Relaxed surfaces of KP4Al3Sn (P3m1)

Miller indices refer to the conventional cell with roughly a = 3.9 Å, c = 15.8 Å. A slab's termination, or an adsorbate's site, needn't be the most stable one. Unless it was free, the lattice is the bulk crystal's, which may come from another functional.

A (0001) slab (6 Al, 2 K, 8 P and 2 Sn atoms), relaxed in r2SCAN+rVV10 with the first 8 atoms held:
18
Lattice="3.8912 0 0 0 6.7398 0 0 0 31.3658" pbc="T T F"
P 0 2.247 13.266
P 1.946 5.616 13.266
Al 0 0 13.993
Al 1.946 3.37 13.993
P 0 0 16.411
P 1.946 3.37 16.411
Al 1.946 1.123 17.142
Al 0 4.493 17.142
K 0 0.047 7.987
P 0 4.489 10.022
P 1.946 1.129 10.088
Al 0 2.277 10.834
Al 1.946 5.587 10.846
Sn 1.946 1.096 19.871
Sn 0 4.521 19.872
P 0 2.238 21.074
P 1.946 5.628 21.14
K 1.946 3.319 23.226

A (11-20) slab (18 Al, 6 K, 24 P and 6 Sn atoms), relaxed in r2SCAN+rVV10:
54
Lattice="6.7398 0 0 0 15.8058 0 0 0 25.2881" pbc="T T F"
K 0.186 0.376 7.155
P 2.337 5.562 7.647
P 0.117 8.623 7.591
P 2.089 13.254 7.631
P 4.489 2.299 7.708
Sn 4.105 11.974 8.039
Al 2.576 3.33 8.333
Al 0.295 6.378 8.289
Al 4.824 9.356 8.272
K 3.347 15.715 9.518
Al 1.044 9.352 9.649
Sn 1.098 12.052 9.628
P 5.594 13.29 9.632
P 1.064 2.214 9.709
Al 5.538 2.991 9.677
Al 3.315 6.164 9.69
P 5.558 5.417 9.781
P 3.297 8.572 9.809
P 2.205 5.42 11.65
P 6.714 8.589 11.639
P 2.211 13.271 11.643
K 6.695 15.726 11.619
P 4.44 2.207 11.662
Al 2.195 2.991 11.695
Al 6.701 6.165 11.717
Al 4.475 9.353 11.73
Sn 4.471 12.082 11.666
P 1.07 2.207 13.626
Al 5.565 2.991 13.593
P 5.575 5.42 13.639
Al 3.331 6.165 13.571
P 3.345 8.589 13.649
Al 1.106 9.353 13.558
Sn 1.101 12.082 13.622
P 5.581 13.271 13.645
K 3.325 15.726 13.67
P 2.188 5.417 15.507
P 6.667 8.572 15.479
P 4.434 2.214 15.579
Al 2.168 2.991 15.611
Al 6.685 6.164 15.599
Al 4.414 9.352 15.639
Sn 4.468 12.052 15.66
P 2.224 13.29 15.656
K 6.717 15.715 15.77
Al 5.946 3.33 16.955
Al 3.665 6.378 16.999
Al 1.454 9.356 17.017
Sn 0.735 11.974 17.249
P 1.119 2.299 17.58
P 5.707 5.562 17.641
P 3.487 8.623 17.697
P 5.459 13.254 17.658
K 3.556 0.376 18.133

A (0001) slab (3 Al, 1 K, 4 P and 1 Sn atoms), relaxed in r2SCAN+rVV10 with the first 3 atoms held:
9
Lattice="3.8912 0 0 -1.9456 3.3699 0 0 0 28.8737" pbc="T T F"
P 0 2.247 13.266
Al 0 0 13.993
P 0 0 16.411
K 0 0 7.863
P 1.946 1.123 10.047
Al 0 2.247 10.889
Al 1.946 1.123 17.173
Sn 1.946 1.123 19.877
P 0 2.247 21.024

A (11-22) slab (18 Al, 6 K, 24 P and 6 Sn atoms), relaxed in r2SCAN+rVV10 with the first 21 atoms held:
54
Lattice="6.7398 0 0 0 16.2777 0 0 0 27.2441" pbc="T T F"
K 0 15.338 11.558
P 3.37 7.906 11.732
Al 1.123 8.617 11.907
P 4.493 1.272 12.103
Al 2.247 2.047 12.294
Sn 1.123 11.259 12.558
P 2.247 4.387 12.87
P 5.616 12.453 12.852
Al 0 5.093 13.044
K 3.37 14.873 13.448
P 0 7.441 13.622
Al 4.493 8.151 13.796
P 1.123 0.807 13.992
Al 5.616 1.582 14.183
Sn 4.493 10.794 14.447
P 2.247 11.988 14.741
P 5.616 3.922 14.759
Al 3.37 4.628 14.933
K 0 14.408 15.337
P 3.37 6.976 15.511
Al 1.123 7.686 15.686
K 0.016 0.431 7.425
P 4.485 2.254 8.271
Sn 0.997 11.916 8.671
P 5.655 13.341 8.911
P 2.378 5.473 8.986
Al 2.584 3.135 9.107
K 3.431 15.74 9.539
P 0.163 8.533 9.736
Al 0.348 6.161 9.782
P 1.094 1.721 10.19
Al 5.563 2.488 10.334
Al 4.846 9.197 10.489
Sn 4.516 11.871 10.556
P 2.184 12.838 10.859
P 5.606 4.84 10.979
Al 3.36 5.579 11.119
P 4.464 0.312 15.885
Al 2.205 1.056 16.114
Sn 1.007 10.314 16.266
P 2.245 3.422 16.622
P 5.519 11.582 16.709
Al 0.019 4.148 16.869
P 0.152 6.484 17.428
Al 5.955 1.078 17.496
Al 4.655 7.067 17.581
P 1.115 16.175 17.821
Sn 4.448 9.692 17.971
K 3.536 14.231 17.977
Al 3.688 4.08 18.302
P 2.039 9.869 18.612
P 5.723 3.088 18.688
Al 1.868 7.462 18.662
P 3.581 6.151 19.433

A (11-23) slab (18 Al, 6 K, 24 P and 6 Sn atoms), relaxed in r2SCAN+rVV10 with the first 23 atoms held:
54
Lattice="6.7398 0 0 3.3699 16.8491 0 0 0 27.1401" pbc="T T F"
P 1.123 0.105 11.43
P 5.616 11.806 11.603
Al 5.616 0.854 11.707
P 6.74 6.739 11.806
Al 4.493 7.426 12.06
P 5.616 3.115 12.542
K 3.37 14.144 12.467
Al 3.37 3.797 12.794
Sn 4.493 9.979 13.002
P 7.863 16.28 13.255
P 2.247 11.132 13.428
Al 2.247 0.18 13.532
P 3.37 6.065 13.631
Al 7.863 6.752 13.885
K 6.74 13.47 14.292
P 2.247 2.441 14.367
Al 6.74 3.123 14.619
Sn 7.863 9.305 14.827
P 4.493 15.606 15.081
P 5.616 10.458 15.254
Al 8.986 16.355 15.357
P 6.74 5.391 15.456
Al 4.493 6.078 15.71
P 1.098 1.552 7.817
K 3.204 15.544 8.35
Al 5.895 2.335 8.703
P 5.734 4.668 8.807
Sn 4.429 11.148 9.299
P 4.463 0.769 9.616
P 9.041 12.484 9.638
Al 3.709 5.265 9.678
Al 2.218 1.535 9.859
P 3.527 7.622 9.899
K 6.759 14.77 10.514
P 2.236 3.809 10.716
Al 8.203 8.175 10.72
Al 6.721 4.504 10.937
Sn 7.901 10.83 11.096
P 5.609 1.76 16.185
K 3.352 12.783 16.167
Al 3.378 2.473 16.498
Sn 4.415 8.603 16.604
Al 5.963 16.169 16.792
P 7.878 14.931 16.949
P 2.185 9.771 17.129
P 3.489 4.728 17.32
Al 1.258 5.383 17.54
Al 7.07 2.252 17.918
P 2.357 1.186 18.184
K 6.875 12.058 18.203
Al 5.228 5.569 18.645
Sn 7.99 7.874 18.623
P 5.432 7.938 18.867
P 6.944 4.173 19.253
